Relaxed structures: amorphous SiO2/HfO2 with an oxide layer of 50% Na and 50% V

Each slab has the added oxide between SiO2 below and HfO2 above. Learned potentials melted, quenched and relaxed it. DFT then relaxed only its middle, for up to 12 steps.

A slab (Hf24Na4O108Si24V4), relaxed in r2SCAN:
164
Lattice="10.5 0 0 0 10.5 0 0 0 29" pbc="T T F"
O 7.79 6.24 5.239
O 10.41 6.859 5.229
O 4.939 6.402 5.29
O 6.233 4.165 5.464
O 9.533 4.225 5.569
O 2.525 7.428 5.613
O 0.733 9.463 5.6
O 2.498 0.951 5.779
Si 6.339 5.727 5.794
Si 9.263 5.832 5.821
O 10.414 1.648 5.885
O 7.831 2.153 5.86
Si 0.988 7.881 5.949
O 5.089 1.95 6.022
Si 1.001 0.464 6.226
Si 6.422 2.822 6.331
Si 9.294 2.764 6.295
Si 3.802 6.824 6.405
Si 3.625 1.691 6.69
O 2.949 3.075 7.177
O 3.467 5.588 7.439
O 6.349 5.993 7.4
O 9.305 6.053 7.445
O 4.55 7.909 7.371
O 0.857 7.606 7.551
O 0.977 0.293 7.832
O 1.061 4.887 7.788
O 3.947 0.714 7.924
O 9.174 3.035 7.918
O 6.599 3.22 7.918
O 7.126 8.416 7.875
Si 2.572 4.368 8.051
Si 5.906 7.375 8.106
Si 0.24 6.236 8.181
O 9.079 9.995 8.564
O 6.504 0.295 8.668
Si 7.905 3.385 8.895
Si 7.565 9.588 8.894
Si 4.968 0.527 9.126
Si 0.052 10.428 9.095
O 2.707 3.993 9.63
O 8.075 4.825 9.693
O 5.667 7.169 9.689
O 0.329 6.41 9.764
O 0.779 9.27 9.978
O 4.449 9.763 9.987
O 10.384 1.203 10.053
O 4.871 1.846 10.055
O 7.756 2.346 10.125
O 7.431 9.009 10.417
Si 6.44 7.827 10.963
Si 2.37 3.755 11.215
Si 8.154 5.295 11.274
Si 0.518 6.194 11.35
Si 0.11 1.466 11.645
O 1.25 2.642 11.573
O 7.308 6.63 11.603
Si 1.157 9.137 11.552
Si 4.201 9.541 11.58
Si 4.766 1.928 11.66
Si 7.728 2.509 11.743
O 1.801 5.227 11.722
O 9.665 5.472 11.806
O 2.74 8.932 11.827
O 3.791 3.236 11.923
O 5.359 8.47 12.001
O 0.624 7.663 12.062
O 9.124 1.845 12.237
O 7.573 4.075 12.157
O 0.618 0.015 12.252
O 4.207 0.524 12.252
O 6.272 1.999 12.281
Na 5.328 4.024 13.83
O 0.358 2.623 14.234
Na 2.108 6.844 14.418
O 2.849 1.854 14.611
O 3.398 4.57 14.88
O 4.281 9.687 14.885
O 5.499 1.914 15.21
V 4.085 0.965 15.306
O 8.271 2.214 15.386
V 9.955 1.928 15.512
Hf 1.783 3.598 15.477
O 0.855 5.393 15.538
O 6.233 7.712 15.549
O 8.942 6.25 15.738
O 10.421 0.287 15.821
O 6.108 4.84 15.752
O 3.679 7.042 15.943
V 4.759 8.346 15.984
O 0.296 7.99 16.304
Hf 6.811 2.938 16.653
Hf 4.295 5.037 16.705
V 10.448 6.41 16.663
O 0.144 2.813 16.756
O 3.663 0.882 16.905
Hf 7.309 6.269 16.859
O 2.554 3.953 17.317
Hf 0.366 9.814 17.527
O 7.891 4.367 17.638
O 4.823 8.976 17.603
O 5.078 3.426 17.68
O 5.357 6.213 17.933
O 2.098 8.713 17.889
O 7.186 7.932 17.959
Na 6.83 10.126 17.954
O 1.081 6.08 18.142
O 6.98 1.754 18.169
O 9.196 6.432 18.224
O 9.118 9.785 18.378
O 1.451 0.6 18.56
Hf 3.292 10.281 18.605
Hf 1.991 4.322 19.231
O 4.769 0.689 19.449
Hf 5.633 7.53 19.443
Hf 8.673 8.063 19.444
Hf 5.414 2.504 19.489
Hf 8.571 4.802 19.5
Hf 1.94 7.489 19.479
Na 8.951 1.311 19.577
O 3.116 5.894 19.6
O 0.015 4.06 19.906
O 7.309 6.313 19.929
O 0.165 8.403 19.949
O 3.589 3.361 19.989
O 3.673 8.63 19.958
O 7.148 3.535 20.079
O 6.969 8.972 20.101
O 1.864 2.249 21.666
O 5.362 2.248 21.665
O 8.863 2.249 21.667
O 1.861 7.499 21.667
O 5.363 7.499 21.669
O 8.863 7.499 21.669
O 1.866 4.774 21.859
O 5.362 4.774 21.862
O 8.864 4.772 21.865
O 1.864 10.024 21.861
O 5.365 10.023 21.861
O 8.862 10.023 21.866
Hf 0.114 3.66 22.15
Hf 3.614 3.66 22.15
Hf 7.112 3.66 22.15
Hf 0.113 8.909 22.153
Hf 3.613 8.911 22.151
Hf 7.113 8.91 22.155
Hf 1.865 0.996 23.249
Hf 5.364 0.995 23.249
Hf 1.865 6.244 23.249
Hf 8.863 0.995 23.25
Hf 5.363 6.245 23.251
Hf 8.864 6.245 23.251
O 0.114 2.286 23.62
O 3.613 2.288 23.622
O 7.109 2.287 23.621
O 0.113 7.535 23.623
O 3.609 7.538 23.621
O 7.113 7.537 23.626
O 0.116 5.095 23.675
O 3.614 5.097 23.678
O 7.112 5.098 23.675
O 0.114 10.347 23.676
O 3.615 10.348 23.675
O 7.112 10.348 23.68

A slab (Hf24Na4O108Si24V4), relaxed in r2SCAN:
164
Lattice="10.5 0 0 0 10.5 0 0 0 29" pbc="T T F"
O 8.519 3.264 5.233
O 7.074 5.351 5.162
O 4.987 6.878 5.322
O 9.658 9.838 5.354
O 0.181 1.954 5.502
O 0.359 4.674 5.514
O 10.15 7.222 5.525
O 5.812 2.971 5.6
O 3.707 4.437 5.637
O 2.232 6.563 5.592
O 7.643 7.976 5.603
Si 7.146 3.866 5.831
Si 6.57 6.749 5.813
Si 9.993 3.36 5.925
Si 3.713 6.039 5.985
Si 9.18 8.419 6.029
Si 0.732 6.16 6.093
Si 0.029 0.477 6.153
O 3.584 1.677 6.245
Si 4.358 3.107 6.334
O 1.559 10.446 6.362
Si 2.772 0.63 7.204
O 6.54 6.491 7.401
O 9.819 3.483 7.536
O 7.267 3.893 7.455
O 9.779 0.637 7.598
O 3.912 6.239 7.589
O 9.44 8.628 7.648
O 0.684 6.24 7.724
O 3.672 9.899 7.805
O 4.418 3.445 7.904
O 2.139 1.494 8.432
Si 8.556 4.02 8.41
Si 5.299 6.483 8.413
O 8.817 5.601 8.733
Si 9.726 9.904 8.674
O 5.207 7.998 9.028
Si 10.304 6.167 9.065
Si 4.237 9.29 9.222
Si 4.457 3.87 9.45
O 5.343 5.26 9.508
O 0.573 10.199 9.589
O 8.444 3.097 9.732
O 8.458 9.961 9.671
Si 1.427 1.103 9.826
O 4.943 0.043 9.969
O 2.954 4.071 10.021
O 0.57 5.095 9.995
O 10.212 7.524 9.972
O 3.018 8.829 10.18
O 0.406 2.248 10.321
O 4.95 2.612 10.342
Si 1.96 5.017 10.826
O 2.659 1.066 10.887
Si 4.304 1.217 10.905
Si 9.43 2.568 10.913
O 2.694 6.43 10.945
Si 8.409 10.177 11.279
Si 2.736 7.943 11.505
O 8.94 1.18 11.592
Si 10.274 7.779 11.587
O 6.947 10.001 11.898
O 9.472 3.725 12.034
O 9.312 9.012 11.986
O 1.231 8.323 12.051
O 1.451 4.569 12.308
O 9.945 6.38 12.342
O 4.71 1.075 12.456
Si 10.399 4.851 12.724
O 3.707 8.141 12.737
V 6.094 0.27 13.26
Na 1.051 10.014 13.991
O 7.031 1.298 14.067
O 10.22 4.708 14.329
O 5.62 9.597 14.344
Hf 4.172 8.099 14.708
O 5.673 6.805 14.899
O 7.634 4.006 15.162
O 3 9.855 15.208
V 8.984 4.72 15.585
O 2.855 6.771 15.569
O 10.263 8.996 15.666
O 1.542 1.453 16.034
O 8.445 6.372 16.021
V 2.996 0.744 16.272
Na 6.55 1.456 16.346
O 4.26 1.823 16.252
O 0.459 6.658 16.647
Hf 6.441 7.153 16.626
V 9.599 7.873 16.626
O 4.832 8.464 16.672
O 7.839 8.636 16.737
Si 2.067 6.638 16.938
O 9.454 3.9 17.064
Na 0.59 10.259 17.481
Na 4.397 3.804 17.909
O 2.176 5.282 17.954
O 6.309 5.558 18.012
O 2.907 0.108 18.063
O 2.624 7.715 18.056
O 9.115 0.459 18.243
O 9.788 8.405 18.277
O 5.987 0.02 18.393
Hf 4.342 9.079 18.532
O 6.168 8.016 18.628
O 6.697 2.709 18.674
Hf 0.458 4.206 18.66
Hf 7.855 4.299 18.66
O 9.476 5.707 18.733
Hf 7.799 9.45 18.72
O 1.143 2.357 19.042
O 9.327 3.232 19.615
O 4.118 2.413 19.697
Hf 2.589 1.173 19.874
Hf 9.683 1.302 19.9
Hf 5.829 1.377 19.888
Hf 2.557 6.572 19.911
Hf 5.911 6.524 19.982
Hf 9.748 7.114 20.078
O 4.192 7.798 20.091
O 8.022 8.085 20.216
O 4.308 5.312 20.335
O 1.047 7.794 20.271
O 0.794 0.169 20.41
O 7.784 0.338 20.393
O 0.957 5.134 20.372
O 7.495 5.196 20.407
O 4.26 10.425 20.36
O 6.045 6.45 22.049
O 9.546 6.451 22.049
O 2.541 1.203 22.052
O 6.046 1.2 22.052
O 9.544 1.203 22.055
O 2.54 6.454 22.054
O 2.544 3.924 22.248
O 6.044 3.922 22.242
O 6.045 9.172 22.245
O 9.543 9.174 22.246
O 9.545 3.923 22.251
O 2.543 9.175 22.251
Hf 0.795 5.039 22.537
Hf 4.294 5.038 22.533
Hf 7.795 5.037 22.532
Hf 0.792 10.29 22.538
Hf 4.295 10.287 22.534
Hf 7.794 10.289 22.536
Hf 2.544 2.451 23.638
Hf 6.044 2.452 23.635
Hf 9.543 2.451 23.641
Hf 2.543 7.702 23.639
Hf 6.045 7.7 23.635
Hf 9.543 7.701 23.635
O 0.794 1.157 24.012
O 4.293 1.155 24.006
O 7.794 1.157 24.011
O 0.792 6.406 24.012
O 4.296 6.404 24.007
O 7.795 6.406 24.005
O 0.794 3.6 24.065
O 4.295 3.597 24.06
O 7.79 3.599 24.062
O 0.791 8.849 24.063
O 4.295 8.846 24.061
O 7.793 8.848 24.062

A slab (Hf24Na4O108Si24V4), relaxed in r2SCAN:
164
Lattice="10.5 0 0 0 10.5 0 0 0 29" pbc="T T F"
O 1.726 0.815 5.225
O 8.563 4.352 5.278
O 9.904 9.843 5.346
O 4.494 1.259 5.424
O 8.873 7.211 5.358
O 7.326 1.817 5.549
O 9.898 2.016 5.583
O 2.766 3.223 5.606
O 5.592 3.574 5.83
Si 0.227 0.651 5.887
Si 2.967 1.622 5.917
Si 8.208 5.837 5.934
O 6.58 5.995 5.887
Si 8.563 2.838 5.964
Si 5.797 2.002 6.091
O 1.761 5.754 6.111
Si 9.53 8.482 6.173
Si 2.728 4.519 6.56
Si 5.654 4.928 6.695
O 0.451 7.987 6.728
O 4.114 5.325 6.821
Si 1.43 6.865 7.262
O 8.553 8.902 7.387
O 0.432 0.506 7.503
O 2.876 1.287 7.511
O 8.64 5.703 7.505
O 8.455 3.114 7.578
O 5.712 1.647 7.662
O 2.737 7.598 7.892
O 2.188 3.916 7.975
O 6.353 4.644 8.142
Si 7.969 4.474 8.352
Si 1.719 0.686 8.486
O 0.811 6.047 8.514
O 6.681 10.021 8.805
Si 8.082 9.222 8.884
Si 5.963 0.939 9.067
O 2.193 9.787 9.137
Si 1.661 4.834 9.178
Si 2.815 8.331 9.335
O 7.879 7.821 9.688
O 1.351 1.584 9.785
O 4.36 8.267 9.846
O 9.108 10.137 9.762
O 4.619 0.687 9.943
O 8.366 4.504 9.894
O 6.893 1.918 9.967
O 2.974 5.322 10.034
O 0.646 4.166 10.199
O 1.977 7.62 10.586
Si 2.671 6.302 11.3
Si 7.746 7.718 11.305
Si 1.359 1.396 11.418
Si 4.732 8.237 11.441
Si 9.258 10.262 11.388
Si 8.242 4.685 11.498
Si 4.34 0.632 11.559
Si 7.027 1.926 11.583
O 0.295 0.175 11.729
O 6.303 8.279 11.735
Si 0.634 4.239 11.817
O 7.724 6.187 11.789
O 2.903 1.26 11.854
O 8.904 8.727 11.914
O 8.222 0.881 11.963
O 7.334 3.45 12.05
O 3.99 6.896 12.047
O 4.196 9.608 12.084
O 5.618 1.409 12.232
O 0.915 2.72 12.246
O 9.658 4.65 12.258
O 1.68 5.441 12.274
Na 0.523 8.589 13.46
O 1.879 10.243 14.188
O 9.287 9.907 14.464
Na 7.475 0.651 15.294
O 10.067 7.464 15.403
O 0.673 1.704 15.643
V 1.819 0.37 15.679
O 5.393 10.418 15.845
O 3.22 1.617 15.854
O 9.995 4.41 15.926
V 9.576 9.113 15.876
Na 3.369 3.944 16.204
O 2.087 5.838 16.621
Na 4.846 8.257 16.581
O 0.459 9.775 16.627
Hf 0.16 6.05 16.709
O 2.898 9.708 16.677
V 4.584 0.986 16.816
O 8.339 2.084 16.764
O 5.492 2.411 16.884
O 8.193 9.319 16.87
Hf 10.166 2.783 17.036
O 1.002 4.004 18.187
O 9.005 6.259 18.203
O 0.631 1.267 18.308
O 0.89 7.456 18.32
O 5.967 0.492 18.388
O 3.402 0.893 18.45
Hf 7.17 2.344 18.362
O 3.523 7.516 18.369
O 6.249 7.92 18.413
O 3.545 4.061 18.512
Hf 2.338 9.135 18.544
O 6.476 4.305 18.557
Hf 2.423 5.793 18.763
Hf 7.44 9.498 18.816
O 8.808 3.658 18.927
Hf 2.187 2.503 19.066
O 8.421 0.901 19.259
V 8.07 5.204 19.265
O 9.117 8.996 19.769
Hf 10.242 0.526 20.012
Hf 4.995 4.155 20.039
Hf 10.178 7.279 20.023
Hf 5.028 7.625 19.959
O 3.79 9.356 19.992
Hf 4.786 0.681 20.109
O 3.918 5.886 20.21
O 1.077 9.439 20.214
O 6.264 2.334 20.338
O 3.731 2.423 20.441
O 6.441 5.836 20.418
O 1.237 6.014 20.409
O 6.297 9.419 20.525
O 0.987 2.122 20.567
O 8.906 5.784 20.625
O 5.162 0.592 22.134
O 10.412 0.59 22.129
O 5.165 4.091 22.134
O 10.415 4.091 22.128
O 5.163 7.593 22.134
O 10.413 7.592 22.129
O 2.441 0.592 22.328
O 7.69 0.593 22.331
O 2.444 4.092 22.327
O 7.692 4.092 22.331
O 2.442 7.591 22.328
O 7.69 7.595 22.332
Hf 1.33 2.342 22.612
Hf 6.579 2.343 22.619
Hf 1.331 5.84 22.612
Hf 6.58 5.842 22.618
Hf 1.328 9.341 22.612
Hf 6.577 9.343 22.621
Hf 3.913 0.591 23.719
Hf 9.166 0.591 23.715
Hf 3.916 4.09 23.718
Hf 9.168 4.091 23.715
Hf 3.913 7.59 23.718
Hf 9.166 7.592 23.715
O 2.768 2.342 24.141
O 5.21 2.341 24.091
O 8.021 2.343 24.144
O 10.461 2.342 24.083
O 2.769 5.841 24.142
O 5.21 5.841 24.088
O 8.022 5.844 24.143
O 10.462 5.84 24.083
O 2.768 9.341 24.14
O 5.209 9.341 24.093
O 8.021 9.344 24.144
O 10.461 9.342 24.086

A slab (Hf24Na4O108Si24V4), relaxed in r2SCAN:
164
Lattice="10.5 0 0 0 10.5 0 0 0 29" pbc="T T F"
O 9.453 1.031 5.277
O 2.692 1.472 5.29
O 0.976 9.902 5.269
O 3.265 4.152 5.512
O 4.354 6.725 5.536
O 9.105 8.671 5.476
O 3.424 9.337 5.463
O 8.498 3.562 5.659
Si 9.963 10.041 5.789
O 0.69 3.065 5.908
O 5.934 4.643 5.947
Si 2.359 10.477 5.885
Si 2.338 2.895 6.04
O 8.193 6.123 6.003
Si 9.647 2.476 6.072
Si 4.397 5.188 6.15
Si 4.208 8.184 6.283
Si 7.524 4.675 6.387
Si 8.807 7.499 6.609
O 5.645 8.907 6.561
O 9.979 10.101 7.411
O 2.252 0.192 7.517
O 10.143 7.243 7.472
O 9.347 2.107 7.635
O 2.799 2.696 7.597
O 3.351 7.867 7.636
O 3.961 5.355 7.719
O 7.769 8.031 7.716
Si 6.704 9.219 7.746
O 7.481 0.161 7.763
O 7.533 4.379 7.974
Si 9.003 0.622 8.193
Si 2.952 1.328 8.461
Si 3.072 6.487 8.471
O 1.5 6.109 8.604
O 4.458 0.77 8.725
Si 0.049 6.659 8.889
O 5.845 9.101 9.106
O 9.699 5.379 9.285
Si 7.129 4.823 9.501
O 9.29 0.475 9.785
O 2.244 1.495 9.898
O 0.215 3.15 9.896
O 7.429 6.406 9.897
Si 5.12 10.326 9.859
O 5.589 4.618 9.981
O 3.664 6.449 9.984
O 0.002 7.714 10.083
O 8.065 3.799 10.372
Si 9.628 4.226 10.392
O 6.247 0.72 10.623
Si 1.27 2.373 10.83
Si 4.692 5.623 10.925
O 4.18 9.695 10.981
Si 7.155 7.137 11.343
Si 9.711 0.372 11.351
O 2.114 8.298 11.509
O 7.229 8.768 11.511
Si 0.53 8.105 11.561
O 5.646 6.697 11.669
O 0.35 1.431 11.77
O 1.994 3.369 11.824
O 9.972 4.657 11.906
O 10.215 9.454 11.857
V 6.921 10.451 12.048
O 4.008 4.839 12.142
Si 3.314 9.104 12.219
O 8.443 0.784 12.294
O 8.179 6.533 12.416
O 0.223 7.013 12.685
Si 9.583 5.896 12.935
O 2.599 10.386 12.932
Si 3.052 3.838 12.963
O 5.959 0.293 13.259
O 3.887 2.46 13.35
O 4.139 8.21 13.262
Na 10.056 2.995 13.742
V 2.983 1.106 14.127
O 2.386 4.425 14.29
O 9.461 5.277 14.374
V 5.291 7.628 14.56
O 6.573 8.658 14.629
O 1.63 1.826 14.679
O 6.018 6.088 14.654
Na 5.669 2.502 14.804
O 7.687 3.507 15.057
O 3.895 0.386 15.333
O 8.612 0.489 15.75
Hf 7.853 5.666 15.737
O 8.862 7.423 15.782
O 4.447 7.835 16.05
Hf 2.438 3.842 16.287
Hf 7.984 9.171 16.292
O 4.184 3.102 16.431
Hf 8.222 2.302 16.494
O 6.222 9.602 17.145
Hf 4.192 9.906 17.154
O 6.57 1.88 17.325
O 8.36 4.509 17.335
O 3.107 5.475 17.315
O 6.828 6.794 17.297
O 1.633 2.381 17.403
O 0.718 4.885 17.526
O 2.422 9.065 17.522
Hf 4.8 6.606 17.798
Na 10.237 7.383 17.813
O 5.583 4.771 17.963
O 9.466 2.417 18.147
O 8.538 9.038 18.2
Hf 5.09 2.816 18.305
O 3.908 0.997 18.385
V 10.109 3.998 18.501
O 4.61 8.622 18.727
Hf 6.758 8.823 19.122
Hf 2.157 1.704 19.186
Hf 7.252 5.145 19.176
Hf 2.306 5.21 19.291
O 3.401 3.433 19.358
O 9.316 5.145 19.433
Hf 2.556 8.494 19.421
Na 8.152 1.205 19.476
O 3.67 6.593 19.527
O 1.171 6.995 19.651
O 6.465 3.4 19.784
O 0.851 3.494 19.772
O 6.364 6.855 19.785
O 1.492 10.37 19.767
O 6.333 10.491 19.885
O 2.311 1.681 21.467
O 7.562 1.681 21.468
O 2.311 5.175 21.465
O 7.56 5.177 21.47
O 2.309 8.68 21.462
O 7.558 8.678 21.468
O 5.033 1.676 21.657
O 10.283 1.684 21.663
O 5.032 5.173 21.661
O 10.281 5.179 21.661
O 5.031 8.675 21.659
O 10.281 8.68 21.663
Hf 6.15 3.425 21.95
Hf 0.895 6.929 21.946
Hf 0.897 10.431 21.949
Hf 6.148 10.426 21.949
Hf 0.9 3.432 21.951
Hf 6.146 6.925 21.95
Hf 3.56 8.674 23.048
Hf 3.565 1.675 23.05
Hf 8.814 1.68 23.054
Hf 3.562 5.173 23.051
Hf 8.813 5.178 23.054
Hf 8.81 8.678 23.053
O 2.27 3.429 23.426
O 7.519 3.429 23.426
O 2.266 6.93 23.418
O 7.515 6.932 23.425
O 2.267 10.426 23.422
O 7.516 10.429 23.425
O 4.712 3.422 23.475
O 9.962 3.431 23.479
O 4.707 6.923 23.474
O 9.958 6.928 23.475
O 4.709 10.425 23.472
O 9.958 10.43 23.474

A slab (Hf24Na4O108Si24V4), relaxed in r2SCAN:
164
Lattice="10.5 0 0 0 10.5 0 0 0 29" pbc="T T F"
O 9.097 1.572 5.168
O 8.231 4.339 5.256
O 7.171 6.848 5.258
O 8.261 9.441 5.313
O 0.413 10.182 5.557
Si 9.341 0.075 5.819
O 5.529 4.785 5.928
Si 7.1 5.345 5.938
Si 7.196 8.347 5.945
O 3.192 10.084 5.909
Si 8.939 3.014 5.959
O 5.653 8.899 5.963
O 5.599 0.946 6.142
O 2.897 3.779 6.381
O 10.487 3.394 6.47
Si 4.717 10.113 6.529
Si 1.708 10.411 6.54
O 1.726 1.472 6.979
O 7.702 2.66 6.983
Si 1.526 3.075 7.044
Si 4.393 4.19 6.986
Si 6.295 1.896 7.28
O 9.164 0.213 7.436
O 7.541 5.536 7.498
O 7.702 8.119 7.475
O 5.116 2.912 7.682
O 1.435 9.415 7.797
O 4.487 10.1 8.138
O 4.138 5.215 8.219
Si 7.386 6.855 8.441
O 6.744 0.899 8.472
O 1.603 3.578 8.577
Si 8.28 0.438 8.757
O 5.848 6.997 8.94
Si 1.678 8.72 9.272
O 0.993 7.261 9.463
O 3.256 8.543 9.525
O 8.177 9.583 9.643
Si 4.81 5.743 9.671
O 8.437 6.732 9.658
Si 4.324 9.778 9.681
O 8.881 1.526 9.822
Si 2.091 4.052 10.049
O 5.996 4.688 10.16
O 3.61 0.618 10.268
O 3.404 4.859 10.366
Na 0.469 1.232 10.473
O 5.657 9.456 10.501
O 0.794 4.882 10.662
O 1.163 9.53 10.66
O 2.103 2.659 10.889
Si 0.86 6.487 10.903
Si 7.197 9.514 10.945
O 4.669 6.777 11.016
Si 8.428 6.854 11.265
Si 8.379 1.682 11.439
Si 3.127 1.561 11.483
O 7.468 3.011 11.528
Si 6.653 4.405 11.591
O 10 6.879 11.696
O 7.464 0.365 11.795
O 7.644 8.186 11.762
O 7.803 5.528 11.947
O 2.103 6.809 11.89
Si 3.636 7.357 12.048
O 3.417 8.992 12.023
O 4.347 2.201 12.238
Si 1.917 9.594 12.173
O 9.69 1.785 12.306
O 2.122 0.684 12.432
Na 9.809 4.106 12.511
O 5.586 4.403 12.806
Si 4.769 3.168 13.48
O 1.205 8.942 13.453
O 4.204 7.237 13.575
Na 10.135 0.485 14.238
O 5.783 2.299 14.344
O 3.434 3.655 14.27
O 5.38 10.015 14.512
O 9.645 4.279 14.73
V 4.794 8.453 14.754
O 8.203 1.91 15.333
O 1.527 6.103 15.337
Hf 1.555 8.097 15.301
O 6.056 7.689 15.514
O 8.747 7.231 15.592
Hf 6.44 1.02 15.658
V 9.376 3.1 15.813
Hf 2.646 4.583 15.824
O 3.391 8.672 15.75
O 0.259 9.444 15.912
O 7.629 9.722 15.881
O 0.313 2.202 16.055
V 7.72 8.123 16.436
O 4.221 5.421 16.466
O 4.863 2.095 16.708
Na 10.29 5.95 17.335
O 9.321 3.728 17.488
O 1.749 3.961 17.626
O 1.429 7.807 17.607
O 6.817 1.164 17.747
O 6.689 7.192 17.777
Hf 0.19 9.478 17.848
O 1.557 0.613 17.933
O 6.675 4.017 17.88
O 8.933 8.377 17.984
Hf 5.389 5.588 18.061
Hf 0.268 2.271 18.23
O 9.505 0.569 18.26
V 5.417 2.394 18.261
O 4.437 3.837 18.863
O 3.745 6.17 19.108
O 4.406 1.371 19.171
O 9.035 5.882 19.305
O 3.696 9.171 19.265
Hf 7.881 0.787 19.435
Hf 8.081 4.14 19.391
Hf 2.437 7.648 19.379
Hf 2.757 0.347 19.495
Hf 2.58 4.355 19.455
Hf 7.805 7.464 19.459
O 9.287 2.528 19.705
O 1.589 2.474 19.847
O 6.678 2.418 19.931
O 6.521 5.833 19.934
O 1.358 5.888 19.945
O 1.134 9.341 19.884
O 7.109 9.44 19.886
O 2.55 0.642 21.567
O 7.802 0.649 21.573
O 2.552 4.146 21.568
O 7.802 4.14 21.573
O 2.551 7.644 21.572
O 7.801 7.644 21.572
O 0.023 0.643 21.762
O 5.274 0.645 21.762
O 0.024 4.145 21.764
O 5.274 4.143 21.766
O 0.023 7.644 21.766
O 5.275 7.643 21.767
Hf 1.138 2.394 22.048
Hf 6.391 2.394 22.059
Hf 1.139 5.895 22.054
Hf 6.388 5.893 22.056
Hf 1.139 9.394 22.052
Hf 6.388 9.395 22.054
Hf 3.802 0.642 23.152
Hf 9.054 0.643 23.157
Hf 3.802 4.142 23.154
Hf 9.054 4.143 23.157
Hf 3.803 7.642 23.156
Hf 9.053 7.643 23.156
O 2.508 2.395 23.522
O 7.759 2.397 23.536
O 2.508 5.894 23.529
O 7.759 5.895 23.529
O 2.508 9.398 23.527
O 7.759 9.397 23.527
O 4.949 2.391 23.581
O 10.202 2.393 23.577
O 4.95 5.892 23.58
O 10.2 5.894 23.58
O 4.949 9.393 23.578
O 10.2 9.394 23.58

A slab (Hf24Na4O108Si24V4), relaxed in r2SCAN:
164
Lattice="10.5 0 0 0 10.5 0 0 0 29" pbc="T T F"
O 8.393 4.509 5.064
O 8.244 7.063 5.054
O 7.973 9.884 5.138
O 0.347 5.81 5.275
O 7.394 2.097 5.406
O 5.726 4.216 5.539
O 3.001 4.612 5.568
Si 9.213 5.822 5.59
O 9.852 1.128 5.742
Si 7.237 3.66 5.842
Si 8.248 0.815 5.914
Si 8.273 8.459 5.895
O 0.649 3.451 5.985
Si 1.443 4.853 6.078
O 4.195 2.248 6.175
Si 4.308 3.884 6.262
O 9.821 8.393 6.332
Si 0.405 1.994 6.622
O 1.873 1.411 6.873
O 1.326 9.439 7.142
O 9.158 5.789 7.217
Si 3.43 1.327 7.262
O 7.431 8.527 7.31
O 3.8 10.243 7.367
O 7.784 0.582 7.468
O 7.485 3.846 7.455
O 1.698 5.361 7.609
Si 0.031 8.687 7.734
O 4.382 4.26 7.866
O 3.086 7.684 7.929
O 10.147 2.132 8.018
Si 2.68 9.255 7.99
Si 8.338 4.94 8.313
Si 7.905 9.722 8.349
Si 1.965 6.646 8.548
O 0.535 7.417 8.605
O 3.798 1.893 8.735
O 9.495 9.501 8.679
Si 4.446 3.312 9.211
O 9.219 4.084 9.319
O 7.696 5.983 9.378
Si 10.063 2.767 9.487
O 2.372 9.634 9.562
O 7.038 9.687 9.691
O 5.869 3.29 10.008
O 2.163 5.951 9.963
O 0.947 3.329 10.161
O 9.304 1.658 10.365
O 3.451 3.822 10.359
Si 2.012 4.448 10.593
Si 8.132 6.113 10.995
Si 1.999 9.488 11.14
Si 7.225 9.175 11.232
O 7.911 7.728 11.318
O 1.374 8 11.417
O 1.003 0.16 11.632
Si 6.321 3.667 11.556
O 9.497 5.619 11.574
O 6.885 5.195 11.711
Si 8.618 1.438 11.811
O 5.773 8.961 11.906
O 7.452 2.561 12.022
O 3.727 7.08 11.991
O 8.024 10.423 11.959
O 1.998 5.06 12.127
O 3.315 9.648 12.086
Si 2.123 6.77 12.187
Si 4.372 8.5 12.537
O 5.049 3.603 12.559
O 2.041 2.335 12.826
Si 0.914 1.179 12.907
O 9.841 1.722 12.884
Na 9.826 4.534 13.489
Hf 3.389 3.594 13.622
O 1.579 6.927 13.734
Na 5.974 6.021 13.982
O 4.51 8.211 14.105
O 1.168 0.452 14.331
O 3.748 5.465 14.518
O 1.526 4.271 14.773
V 2.145 5.835 15.002
O 4.394 2.818 15.131
O 10.133 8.936 15.375
O 8.556 3.785 15.464
O 8.872 6.515 15.611
O 4.231 0.267 15.681
V 0.978 9.857 15.707
O 6.543 8.801 15.774
O 2.356 8.933 15.894
Na 7.569 1.716 16.006
Hf 4.593 8.806 15.98
O 6.566 5.503 16.119
V 8.306 5.112 16.421
V 4.335 1.743 16.482
Hf 8.37 8.406 16.488
O 1.85 6.36 16.552
Na 1.034 3.437 16.964
O 8.455 10.377 17.042
O 0.703 0.312 17.16
O 2.872 2.026 17.297
O 5.711 1.434 17.479
O 9.881 4.926 17.558
O 4.556 7.552 17.58
O 4.553 4.311 17.937
Hf 5.794 5.811 17.994
O 7.352 7.466 18.033
O 9.948 7.912 18.001
O 7.534 4.697 18.313
Hf 0.894 6.395 18.415
Hf 9.414 0.543 18.613
O 3.413 9.936 18.645
Hf 2.046 0.799 18.802
O 10.419 2.385 18.766
O 1.894 4.739 18.831
O 7.964 1.927 19.091
Hf 9.143 3.892 19.229
Hf 6.24 0.946 19.462
Hf 4.016 8.172 19.542
Hf 3.503 3.899 19.58
Hf 8.623 7.703 19.552
O 2.104 7.406 19.675
O 0.556 10.315 19.744
O 8.451 9.719 19.819
O 5.077 6.355 19.875
O 2.443 2.286 20.001
O 5.259 2.536 19.958
O 10.034 5.949 19.954
O 5.529 9.611 20.203
O 7.43 6.986 21.035
O 9.161 3.828 21.305
O 9.749 8.018 21.317
O 4.009 4.406 21.54
O 6.64 1.025 21.649
Hf 10.434 9.936 21.614
O 4.026 1.027 21.7
O 9.347 1.129 21.678
O 6.537 4.471 21.659
O 4.076 7.876 21.664
O 1.255 4.499 21.883
Hf 0.585 6.495 21.866
Hf 5.517 2.753 22.036
Hf 0.184 2.697 22.143
Hf 5.623 6.286 22.066
O 1.327 0.84 22.207
O 1.348 8.444 22.413
Hf 5.423 9.966 22.379
Hf 8.198 7.708 22.737
O 6.222 8.234 22.868
Hf 8.109 4.399 23.061
O 9.502 6.132 23.073
Hf 7.977 1.086 23.214
Hf 2.803 4.502 23.185
O 8.937 9.607 23.176
Hf 2.902 1.222 23.347
Hf 3.043 7.848 23.323
O 6.87 2.838 23.544
O 4.15 2.823 23.576
O 4.228 6.114 23.585
O 7.071 6.074 23.563
O 1.773 6.257 23.627
O 1.672 2.832 23.748
O 9.346 2.756 23.695
O 3.604 9.803 23.771
O 6.361 0.143 23.954
